Relaxed structures: I4/mmm Ba2ZrO4(001) on Fm-3m MgO(100)

1 cell of Ba2ZrO4(001) on 2 of MgO(100), with [100] along [001]; the film is strained by +0.1% and +0.1% in the plane and +0.2% along its normal. The learned potential PET-MAD placed the film on the substrate, for up to three pairs of terminations. DFT then relaxed up to 6 Å on each side of the interface, with the rest of the substrate held and the rest of the film rigid, and the same atoms of each slab alone.

The interface (6 Ba, 18 Mg, 30 O and 3 Zr atoms), relaxed in r2SCAN+rVV10:
57
Lattice="2.9591 2.9591 0 -2.9591 2.9591 0 0 0 50.4" pbc="T T F"
O 1.477 1.479 6.723
Mg -0.003 2.959 6.739
Mg 2.956 2.959 6.739
O 1.477 4.438 6.723
Mg 1.477 1.479 8.828
O -0.003 2.958 8.847
O 2.956 2.959 8.847
Mg 1.477 4.439 8.828
O 1.478 1.479 10.94
Mg -0.002 2.959 10.922
Mg 2.957 2.959 10.922
O 1.478 4.438 10.94
O 0 0 13.022
Mg -1.48 1.48 13.022
Mg 1.48 1.48 13.022
O 0 2.959 13.022
Mg 0 0 15.115
O -1.48 1.48 15.115
O 1.48 1.48 15.115
Mg 0 2.959 15.115
O 0 0 17.207
Mg -1.48 1.48 17.207
Mg 1.48 1.48 17.207
O 0 2.959 17.207
Mg 0 0 19.291
O -1.479 1.48 19.308
O 1.48 1.48 19.308
Mg 0 2.959 19.317
O 0 0 21.384
Mg -1.479 1.48 21.419
O 0.001 2.959 21.412
Mg -1.479 4.438 21.419
Mg 2.958 2.959 23.321
O -1.479 1.481 23.626
O -1.479 4.438 23.626
Mg 0.004 2.96 23.932
O 0.011 2.96 26.086
Ba -2.919 2.964 26.244
O -1.454 1.482 28.18
Zr 0.029 2.964 28.169
O -1.454 4.442 28.18
Ba -2.929 2.972 30.173
O 0.021 2.956 30.3
O -2.93 2.966 32.78
Ba 0.03 2.968 32.913
O -1.451 1.488 34.898
Zr -2.93 2.967 34.9
O -1.449 4.445 34.9
Ba 0.03 2.968 36.886
O -2.929 2.968 37.02
O 0.025 2.969 39.482
Ba -2.931 2.97 39.624
O -1.453 1.488 41.627
Zr 0.028 2.969 41.632
O -1.457 4.444 41.626
Ba -2.923 2.972 43.575
O 0.021 2.965 43.695

The strained slab of I4/mmm Ba2ZrO4(001) alone (6 Ba, 12 O and 3 Zr atoms), relaxed in r2SCAN+rVV10:
21
Lattice="2.9591 2.9591 0 -2.9591 2.9591 0 0 0 30.72" pbc="T T F"
O 0.021 2.952 6.559
Ba -2.912 2.995 6.678
O -1.448 1.493 8.627
Zr 0.036 2.977 8.624
O -1.448 4.45 8.627
Ba -2.923 2.978 10.636
O 0.03 2.965 10.764
O -2.924 2.971 13.241
Ba 0.036 2.973 13.374
O -1.445 1.494 15.36
Zr -2.924 2.973 15.361
O -1.443 4.451 15.362
Ba 0.036 2.973 17.347
O -2.923 2.973 17.481
O 0.031 2.975 19.943
Ba -2.925 2.975 20.085
O -1.447 1.494 22.088
Zr 0.035 2.974 22.093
O -1.451 4.45 22.087
Ba -2.917 2.977 24.036
O 0.028 2.97 24.156
